Crystal record: Ca8ZnAg3 (P422)

This crystal was derived from Ca2Ag (I4/mcm; itself a constructed crystal) by replacing 25% of the Ag by Zn in an ordered pattern.

Method
The geometry is from r2SCAN (500 eV cutoff) under symmetry constraints. Values from PBEsol and the machine-learned potential PET-OMat-S follow a separate relaxation.

Computing times, on virtual CPUs of a shared Intel Xeon server
Method | k-points | One run
r2SCAN | 5×4×4 | 4.9 min on 2 CPUs
PBEsol | 5×4×4 | 4 min on 1 CPU
PET-OMat-S | n/a | 1 s on 1 CPU
One run is the wall time to compute the 12-atom cell from scratch, at fixed geometry with those k-points, plus any analysis of its bands, orbitals and charges, which differs between methods.

The density of states is a broadened average over interpolated bands, and can be 20% or more from the value at the Fermi level itself.

Structure
The crystal is tetragonal (P422). Its primitive cell in POSCAR format:
Ca8ZnAg3
1.0
0 0 -6.6611
0 7.4779 0
7.4779 0 0
Ca Zn Ag
8 1 3
Direct
0.9993 0.6773 0.1751
0.5007 0.1751 0.6773
0.5007 0.8249 0.3227
0.9993 0.3227 0.8249
0.9993 0.1751 0.3227
0.5007 0.6773 0.8249
0.5007 0.3227 0.1751
0.9993 0.8249 0.6773
0.75 0 0
0.25 0.5 0.5
0.25 0 0
0.75 0.5 0.5

Stability
At 0 K, r2SCAN finds it unstable, with imaginary vibration at the zone centre (down to 29i cm⁻¹).

Properties
Formation energy (eV/atom): r2SCAN gives −0.201, PBEsol gives −0.206, PET-OMat-S gives −0.231
Volume per atom (Å³): r2SCAN gives 31.04, PBEsol gives 29.71, PET-OMat-S gives 31.37
Bulk modulus (GPa): PET-OMat-S gives 27
Density of states within 0.4 eV of E_F (states/eV per atom): r2SCAN gives 0.74, PBEsol gives 0.80

It has no band gap in r2SCAN, and the states at the Fermi level are mainly Ca d, Ca s and Ca p.